Relaxed surfaces of La7Ir5 (C2/m)

Miller indices refer to the conventional cell with roughly a = 14.0 Å, b = 4.0 Å, c = 24.1 Å, beta = 106.0°. A slab's termination, or an adsorbate's site, needn't be the most stable one. Unless it was free, the lattice is the bulk crystal's, which may come from another functional.

A (113) slab (40 Ir and 56 La atoms), relaxed in r2SCAN+rVV10 with the first 36 atoms held:
96
Lattice="7.3671 0 0 -3.5741 26.7487 0 0 0 28.6508" pbc="T T F"
La 5.733 2.832 11.943
La 0.006 14.233 11.912
La 2.395 25.845 12.247
Ir -1.365 11.529 12.291
Ir 5.02 16.209 12.295
Ir 3.583 0.921 12.531
La 3.593 13.597 12.711
La 3.839 9.888 13.033
La -1.431 25.149 12.996
La -1.368 21.123 13.074
Ir 1.462 11.573 13.239
La 4.614 5.943 13.391
Ir 3.843 23.127 13.538
Ir 4.605 18.751 13.64
La 0.041 9.186 13.788
Ir 3.193 3.556 13.94
La 0.816 5.241 14.146
La 2.448 20.755 14.104
La 2.511 16.729 14.183
La 1.062 1.532 14.468
Ir 1.071 14.208 14.648
Ir 6.02 3.601 14.888
La -1.315 16.033 14.932
Ir 3.428 25.669 14.884
La -1.078 12.297 15.236
La 4.649 0.896 15.267
Ir 4.917 9.592 15.616
Ir 3.936 14.273 15.619
La 1.311 23.909 15.571
Ir -1.075 25.733 15.856
La 2.508 11.661 16.035
La -2.515 23.212 16.32
La 2.754 7.952 16.357
La -2.452 19.187 16.399
Ir 0.378 9.636 16.563
La 3.529 4.007 16.715
La 2.977 4.97 7.935
La 0.763 19.512 8.253
Ir 0.731 6.883 8.397
Ir 2.946 17.893 8.45
Ir 1.697 2.643 8.629
La 1.019 15.927 8.615
La -0.572 4.483 8.73
La 6.914 0.851 8.891
Ir -1.323 18.203 9.03
Ir 4.634 2.72 9.249
Ir -0.339 13.511 9.255
La 4.673 15.547 9.463
La 4.814 11.899 9.625
La -0.512 23.079 9.681
La 3.133 0.304 9.756
La 5.836 7.72 9.925
Ir 2.56 13.576 9.985
Ir -1.578 20.759 10.234
Ir -2.434 25.012 10.265
La 1.086 11.218 10.37
Ir 4.31 5.484 10.463
La 1.98 7.193 10.747
La 3.528 22.674 10.697
La 3.605 18.774 10.953
La 2.165 3.484 11.25
Ir 2.165 16.215 11.317
Ir 0.689 0.884 11.52
Ir -0.3 5.63 11.632
La -0.202 17.946 11.6
La 6.282 7.14 16.873
Ir 2.745 21.091 16.955
Ir 3.613 16.767 17.069
Ir 2.177 1.628 17.211
La 1.432 18.634 17.245
La 1.305 14.764 17.341
La -0.299 3.282 17.533
La 3.805 26.344 17.735
Ir -0.005 12.317 18.192
Ir 2.306 23.689 18.221
Ir 5.07 1.437 18.404
La 4.885 14.135 18.467
La 5.3 10.333 18.606
La 0.121 25.634 18.586
Ir 3.838 7.519 18.858
Ir 2.904 12.171 18.854
La 0.234 21.913 18.881
Ir -2.086 23.922 19.109
La 1.544 9.729 19.304
La 1.603 6.045 19.513
Ir -0.541 7.776 19.536
Ir 2.401 15.798 19.701
La 4.162 17.898 19.653
Ir 2.057 19.728 19.727
La 3.799 21.927 19.836
La 2.679 2.061 19.902
Ir -2.363 26.405 20.331
La 5.231 5.971 20.591
La 1.221 13.371 20.587
La 0.684 17.561 20.703
La 6.518 1.001 20.887
